Relaxed crystal structures

K3LiGe4 (Pnma), relaxed in r2SCAN:
{"group": "Pnma", "cell": {"a": 7.755, "b": 9.869, "c": 12.461}, "sites": [["Li", "4a", 0, 0, 0], ["K", "4c", 0.6551, 0.25, 0.9013], ["K", "8d", 0.1575, 0.0551, 0.306], ["Ge", "4c", 0.006, 0.25, 0.0875], ["Ge", "4c", 0.1351, 0.25, 0.8952], ["Ge", "8d", 0.2904, 0.1231, 0.0489]]}

Cs3LiGe4 (Pnma), relaxed in r2SCAN:
{"group": "Pnma", "cell": {"a": 8.21, "b": 10.206, "c": 13.544}, "sites": [["Li", "4a", 0, 0, 0], ["Cs", "4c", 0.6445, 0.25, 0.9009], ["Cs", "8d", 0.147, 0.0535, 0.3043], ["Ge", "4c", 0.0014, 0.25, 0.0788], ["Ge", "4c", 0.1264, 0.25, 0.903], ["Ge", "8d", 0.2702, 0.1274, 0.0456]]}

Cs2MgGe4 (Pccn), relaxed in r2SCAN:
{"group": "Pccn", "cell": {"a": 6.078, "b": 13.148, "c": 13.771}, "sites": [["Mg", "4d", 0.75, 0.25, 0.1234], ["Cs", "8e", 0.9194, 0.3986, 0.3718], ["Ge", "8e", 0.3772, 0.3234, 0.1982], ["Ge", "8e", 0.3743, 0.174, 0.0546]]}

CsLiGe2 (Fd-3m), relaxed in r2SCAN:
{"group": "Fd-3m", "origin": 2, "cell": {"a": 12.614}, "sites": [["Li", "16c", 0, 0, 0], ["Cs", "16d", 0.5, 0.5, 0.5], ["Ge", "32e", 0.1976, 0.1976, 0.1976]]}

CsK2LiGe4 (Pnma), relaxed in r2SCAN:
{"group": "Pnma", "cell": {"a": 7.93, "b": 9.906, "c": 12.743}, "sites": [["Li", "4a", 0, 0, 0], ["Cs", "4c", 0.6448, 0.25, 0.8906], ["K", "8d", 0.1634, 0.0586, 0.3128], ["Ge", "4c", 0.006, 0.25, 0.0945], ["Ge", "4c", 0.1375, 0.25, 0.9082], ["Ge", "8d", 0.2845, 0.1236, 0.0594]]}

CsK2LiGe3Si (Pnma), relaxed in r2SCAN:
{"group": "Pnma", "cell": {"a": 7.909, "b": 9.88, "c": 12.756}, "sites": [["Li", "4a", 0, 0, 0], ["Cs", "4c", 0.6458, 0.25, 0.889], ["K", "8d", 0.1646, 0.0579, 0.3125], ["Ge", "4c", 0.0057, 0.25, 0.0935], ["Si", "4c", 0.1403, 0.25, 0.9149], ["Ge", "8d", 0.2854, 0.1231, 0.0585]]}

CsK2LiGe4 (Pnma), relaxed in HSEsol:
{"group": "Pnma", "cell": {"a": 7.853, "b": 9.833, "c": 12.658}, "sites": [["Li", "4a", 0, 0, 0], ["Cs", "4c", 0.6465, 0.25, 0.8914], ["K", "8d", 0.1652, 0.0585, 0.312], ["Ge", "4c", 0.0083, 0.25, 0.0945], ["Ge", "4c", 0.1382, 0.25, 0.9078], ["Ge", "8d", 0.2875, 0.1234, 0.0583]]}

FeGeSi (Cmce), relaxed in r2SCAN:
{"group": "Cmce", "cell": {"a": 10.086, "b": 7.873, "c": 7.955}, "sites": [["Fe", "8d", 0.2169, 0, 0], ["Fe", "8f", 0.5, 0.3069, 0.1874], ["Ge", "16g", 0.1279, 0.2748, 0.0502], ["Si", "16g", 0.3732, 0.0416, 0.231]]}

RbK2LiGe3Si (Pnma), relaxed in r2SCAN:
{"group": "Pnma", "cell": {"a": 7.806, "b": 9.811, "c": 12.564}, "sites": [["Li", "4a", 0, 0, 0], ["Rb", "4c", 0.6523, 0.25, 0.8937], ["K", "8d", 0.1622, 0.0561, 0.309], ["Ge", "4c", 0.0074, 0.25, 0.0911], ["Si", "4c", 0.1396, 0.25, 0.9083], ["Ge", "8d", 0.2899, 0.1222, 0.053]]}

CsK2CuGe4 (Pnma), relaxed in r2SCAN:
{"group": "Pnma", "cell": {"a": 7.912, "b": 9.398, "c": 12.733}, "sites": [["Cu", "4a", 0, 0, 0], ["Cs", "4c", 0.6344, 0.25, 0.8968], ["K", "8d", 0.1529, 0.0514, 0.3073], ["Ge", "4c", 0.9823, 0.25, 0.0903], ["Ge", "4c", 0.114, 0.25, 0.9022], ["Ge", "8d", 0.2662, 0.1156, 0.0536]]}

RbK2LiGe3Si (P212121), relaxed in r2SCAN:
{"group": "P2_12_12_1", "cell": {"a": 7.813, "b": 9.834, "c": 12.513}, "sites": [["Li", "4a", -0.0014, -0.007, 0.2521], ["Rb", "4a", 0.6498, 0.2469, 0.1466], ["K", "4a", 0.1635, 0.0582, 0.5592], ["K", "4a", 0.1547, 0.4462, 0.5608], ["Ge", "4a", 0.0063, 0.2445, 0.3417], ["Ge", "4a", 0.1378, 0.2458, 0.1511], ["Si", "4a", 0.28, 0.1236, 0.3021], ["Ge", "4a", 0.2898, 0.3709, 0.3063]]}

RbK2LiGe3Si (Pmn21), relaxed in r2SCAN:
{"group": "Pmn2_1", "cell": {"a": 6.839, "b": 6.255, "c": 11.496}, "sites": [["Li", "2a", 0, 0.6926, 0], ["Rb", "2a", 0, 0.4266, 0.4997], ["K", "2a", 0, 0.8439, 0.2673], ["K", "2a", 0, 0.845, 0.7337], ["Ge", "2a", 0, 0.3322, 0.1166], ["Si", "2a", 0, 0.3278, 0.893], ["Ge", "4b", 0.192, 0.0599, -0.0005]]}
